Relaxed structures from a DFT study of Si on Al's site next to interstitial H in Al2O3 (R-3c)

They can include metastable forms, forms that only their symmetry keeps from distorting, and reference structures, such as a clean host or a free molecule. Many lattices were held, and may come from another functional. Learned potentials proposed many of the starting structures, and made any amorphous part.

A supercell with the defect (31 Al, 1 H, 48 O and 1 Si atoms), relaxed in r2SCAN:
81
Lattice="4.7596 8.2438 0 9.5191 0 0 4.7596 -2.7479 -8.6642" pbc="T T T"
Si 9.376 0.224 -8.465
Al 14.253 -0.01 -8.427
Al 11.928 4.147 -8.421
Al 16.639 4.173 -8.393
O 7.735 0.03 -7.717
O 10.228 1.642 -7.675
O 10.722 -1.867 -7.581
O 5.702 -1.352 -7.581
O 12.604 -0.13 -7.592
O 14.963 1.466 -7.574
O 12.796 2.74 -7.581
O 8.049 2.797 -7.576
O 14.992 3.917 -7.565
O 10.294 4.054 -7.576
O 17.58 5.546 -7.613
O 12.645 5.653 -7.589
H 9.788 -0.405 -7.299
Al 11.869 1.349 -6.762
Al 7.096 1.43 -6.744
Al 14.297 5.431 -6.735
Al 9.589 5.507 -6.726
Al 11.923 -1.475 -6.271
Al 7.157 -1.358 -6.269
Al 14.252 2.72 -6.258
Al 9.508 2.778 -6.264
O 11.17 0.088 -5.459
O 8.596 1.375 -5.452
O 4.043 -1.497 -5.404
O 8.809 -1.492 -5.45
O 6.415 0.112 -5.42
O 13.347 1.359 -5.405
O 6.397 2.623 -5.398
O 11.166 2.624 -5.425
O 8.808 4.226 -5.38
O 13.546 4.218 -5.413
O 10.999 5.506 -5.414
O 15.753 5.446 -5.328
Al 4.759 -0.012 -4.57
Al 9.526 -0.005 -4.614
Al 11.898 4.119 -4.581
Al 7.153 4.098 -4.54
Al 7.142 1.358 -4.103
Al 11.894 1.367 -4.109
Al 9.512 5.496 -4.084
Al 14.296 5.491 -4.086
O 8.066 -0.007 -3.283
O 10.239 1.267 -3.276
O 10.438 4.122 -3.258
O 10.245 6.981 -3.253
O 15.013 6.994 -3.264
O 3.306 0.014 -3.233
O 5.491 1.257 -3.234
O 7.841 2.849 -3.231
O 12.624 2.86 -3.241
O 5.67 4.112 -3.205
O 7.875 5.379 -3.222
O 12.635 5.374 -3.247
Al 4.757 2.732 -2.431
Al 9.503 2.748 -2.413
Al 7.139 6.879 -2.409
Al 11.904 6.87 -2.411
Al 9.516 0.018 -1.956
Al 4.772 0.006 -1.91
Al 7.119 4.139 -1.898
Al 11.861 4.132 -1.943
O 1.654 -0.089 -1.097
O 6.436 -0.13 -1.13
O 8.77 1.495 -1.103
O 10.944 2.75 -1.122
O 8.77 4.011 -1.08
O 11.167 5.603 -1.086
O 6.412 5.65 -1.1
O 8.608 6.891 -1.064
O 13.361 6.886 -1.126
O 4.035 1.562 -1.039
O 6.142 2.778 -0.999
O 4.022 4.049 -1.045
Al 2.345 1.397 -0.252
Al 7.126 1.347 -0.215
Al 9.521 5.483 -0.231
Al 4.775 5.633 -0.237

A supercell with the defect (31 Al, 1 H, 48 O and 1 Si atoms), relaxed in HSE06:
81
Lattice="4.7596 8.2438 0 9.5191 0 0 4.7596 -2.7479 -8.6642" pbc="T T T"
Si 9.373 0.228 -8.476
Al 14.253 -0.01 -8.426
Al 11.928 4.147 -8.42
Al 16.638 4.179 -8.387
O 7.743 0.035 -7.718
O 10.219 1.639 -7.674
O 10.731 -1.877 -7.573
O 5.706 -1.349 -7.58
O 12.603 -0.129 -7.592
O 14.963 1.465 -7.574
O 12.794 2.738 -7.581
O 8.047 2.802 -7.574
O 14.989 3.914 -7.564
O 10.295 4.053 -7.574
O 17.586 5.548 -7.612
O 12.646 5.654 -7.589
H 9.804 -0.428 -7.33
Al 11.865 1.348 -6.764
Al 7.096 1.431 -6.746
Al 14.296 5.429 -6.734
Al 9.593 5.507 -6.727
Al 11.925 -1.479 -6.266
Al 7.158 -1.358 -6.267
Al 14.25 2.718 -6.257
Al 9.506 2.777 -6.261
O 8.81 -1.491 -5.451
O 11.169 0.087 -5.459
O 4.044 -1.497 -5.402
O 6.416 0.112 -5.42
O 8.595 1.376 -5.45
O 13.346 1.358 -5.404
O 6.396 2.621 -5.398
O 11.165 2.622 -5.425
O 8.808 4.226 -5.378
O 13.545 4.218 -5.413
O 11 5.506 -5.414
O 15.754 5.444 -5.323
Al 4.76 -0.012 -4.571
Al 9.526 -0.005 -4.614
Al 11.898 4.118 -4.582
Al 7.153 4.097 -4.54
Al 7.143 1.357 -4.103
Al 11.894 1.367 -4.108
Al 9.512 5.496 -4.082
Al 14.297 5.491 -4.083
O 8.066 -0.007 -3.282
O 10.239 1.267 -3.275
O 10.438 4.122 -3.258
O 10.245 6.982 -3.252
O 15.012 6.995 -3.263
O 3.306 0.013 -3.233
O 5.491 1.256 -3.235
O 7.841 2.849 -3.232
O 12.623 2.861 -3.243
O 5.669 4.111 -3.205
O 7.874 5.379 -3.22
O 12.635 5.375 -3.247
Al 4.757 2.731 -2.437
Al 9.503 2.748 -2.414
Al 7.138 6.88 -2.409
Al 11.903 6.87 -2.41
Al 9.515 0.019 -1.954
Al 4.772 0.006 -1.91
Al 7.118 4.14 -1.896
Al 11.859 4.133 -1.942
O 1.654 -0.088 -1.096
O 6.435 -0.128 -1.128
O 8.769 1.496 -1.102
O 10.944 2.752 -1.122
O 8.769 4.012 -1.081
O 11.167 5.604 -1.086
O 6.412 5.651 -1.099
O 8.607 6.892 -1.064
O 13.36 6.888 -1.125
O 4.034 1.567 -1.042
O 6.138 2.781 -1.001
O 4.022 4.051 -1.046
Al 2.346 1.399 -0.253
Al 7.123 1.351 -0.214
Al 9.521 5.483 -0.232
Al 4.774 5.636 -0.236

A supercell with the defect (31 Al, 1 H, 48 O and 1 Si atoms), relaxed in PBEsol:
81
Lattice="4.7596 8.2438 0 9.5191 0 0 4.7596 -2.7479 -8.6642" pbc="T T T"
Al 14.256 -0.01 -8.426
Si 9.4 0.189 -8.44
Al 11.924 4.144 -8.421
Al 16.64 4.168 -8.399
O 7.724 0.014 -7.719
O 10.248 1.646 -7.682
O 10.695 -1.836 -7.612
O 5.696 -1.356 -7.582
O 12.606 -0.131 -7.592
O 14.965 1.468 -7.575
O 12.802 2.742 -7.583
O 8.054 2.792 -7.581
O 14.995 3.922 -7.567
O 10.288 4.054 -7.577
O 17.563 5.553 -7.613
O 12.639 5.65 -7.589
H 9.756 -0.35 -7.174
Al 11.875 1.352 -6.764
Al 7.1 1.427 -6.749
Al 14.294 5.436 -6.743
Al 9.582 5.506 -6.726
Al 11.918 -1.467 -6.281
Al 7.153 -1.356 -6.271
Al 14.255 2.723 -6.256
Al 9.513 2.777 -6.268
O 11.178 0.089 -5.455
O 8.596 1.377 -5.456
O 4.04 -1.497 -5.406
O 8.805 -1.498 -5.448
O 6.414 0.116 -5.421
O 13.348 1.361 -5.406
O 6.399 2.624 -5.399
O 11.169 2.623 -5.425
O 8.808 4.227 -5.385
O 13.547 4.219 -5.412
O 10.997 5.508 -5.412
O 15.749 5.451 -5.346
Al 4.759 -0.011 -4.573
Al 9.526 -0.004 -4.622
Al 11.897 4.119 -4.582
Al 7.152 4.102 -4.548
Al 7.141 1.359 -4.102
Al 11.896 1.368 -4.106
Al 9.514 5.497 -4.085
Al 14.294 5.492 -4.088
O 8.069 -0.009 -3.287
O 10.238 1.266 -3.28
O 10.44 4.122 -3.259
O 10.244 6.983 -3.254
O 15.014 6.994 -3.269
O 3.31 0.017 -3.23
O 5.491 1.26 -3.231
O 7.839 2.85 -3.23
O 12.623 2.859 -3.237
O 5.673 4.114 -3.208
O 7.874 5.378 -3.227
O 12.637 5.37 -3.245
Al 4.757 2.737 -2.425
Al 9.505 2.748 -2.419
Al 7.141 6.879 -2.414
Al 11.904 6.867 -2.419
Al 9.517 0.014 -1.959
Al 4.774 0.006 -1.907
Al 7.121 4.138 -1.898
Al 11.867 4.127 -1.935
O 1.654 -0.093 -1.1
O 6.441 -0.132 -1.137
O 8.773 1.493 -1.107
O 10.942 2.747 -1.123
O 8.772 4.009 -1.082
O 11.17 5.603 -1.086
O 6.414 5.651 -1.104
O 8.608 6.889 -1.067
O 13.359 6.884 -1.127
O 4.045 1.557 -1.022
O 6.145 2.775 -0.99
O 4.03 4.034 -1.04
Al 2.343 1.393 -0.254
Al 7.135 1.344 -0.227
Al 9.521 5.484 -0.234
Al 4.773 5.619 -0.246

A supercell with the defect (31 Al, 1 H, 48 O and 1 Si atoms), relaxed in RPBE:
81
Lattice="4.7596 8.2438 0 9.5191 0 0 4.7596 -2.7479 -8.6642" pbc="T T T"
Al 14.257 -0.01 -8.427
Si 9.405 0.18 -8.429
Al 11.924 4.144 -8.421
Al 16.644 4.162 -8.403
O 7.72 0.012 -7.72
O 10.26 1.643 -7.685
O 10.68 -1.812 -7.621
O 5.688 -1.359 -7.583
O 12.611 -0.126 -7.592
O 14.968 1.466 -7.576
O 12.801 2.744 -7.583
O 8.053 2.788 -7.582
O 15 3.929 -7.568
O 10.289 4.057 -7.578
O 17.553 5.549 -7.611
O 12.641 5.645 -7.589
H 9.728 -0.315 -7.147
Al 11.88 1.354 -6.763
Al 7.101 1.426 -6.748
Al 14.295 5.44 -6.746
Al 9.577 5.506 -6.726
Al 11.914 -1.462 -6.285
Al 7.151 -1.357 -6.272
Al 14.257 2.725 -6.256
Al 9.515 2.775 -6.27
O 11.179 0.087 -5.454
O 8.6 1.377 -5.456
O 4.035 -1.493 -5.408
O 8.801 -1.496 -5.447
O 6.411 0.112 -5.42
O 13.354 1.362 -5.405
O 6.398 2.628 -5.399
O 11.168 2.627 -5.424
O 8.806 4.223 -5.386
O 13.546 4.216 -5.413
O 11 5.508 -5.412
O 15.752 5.452 -5.352
Al 4.758 -0.012 -4.573
Al 9.527 -0.005 -4.625
Al 11.898 4.119 -4.581
Al 7.152 4.103 -4.549
Al 7.141 1.359 -4.102
Al 11.896 1.368 -4.106
Al 9.514 5.497 -4.086
Al 14.295 5.491 -4.09
O 8.066 -0.01 -3.288
O 10.24 1.269 -3.281
O 10.437 4.122 -3.259
O 10.247 6.979 -3.255
O 15.017 6.99 -3.271
O 3.307 0.018 -3.229
O 5.494 1.263 -3.229
O 7.841 2.846 -3.23
O 12.627 2.853 -3.234
O 5.669 4.114 -3.208
O 7.877 5.381 -3.229
O 12.64 5.372 -3.245
Al 4.758 2.737 -2.42
Al 9.505 2.748 -2.42
Al 7.142 6.878 -2.415
Al 11.905 6.866 -2.42
Al 9.518 0.013 -1.961
Al 4.776 0.006 -1.907
Al 7.122 4.137 -1.898
Al 11.869 4.125 -1.935
O 1.653 -0.09 -1.102
O 6.441 -0.132 -1.138
O 8.77 1.488 -1.108
O 10.946 2.744 -1.125
O 8.771 4.013 -1.083
O 6.414 5.647 -1.107
O 11.17 5.597 -1.086
O 8.613 6.889 -1.068
O 13.365 6.881 -1.127
O 4.048 1.55 -1.015
O 6.15 2.773 -0.987
O 4.03 4.032 -1.037
Al 2.342 1.391 -0.254
Al 7.136 1.342 -0.229
Al 9.522 5.484 -0.235
Al 4.776 5.614 -0.247
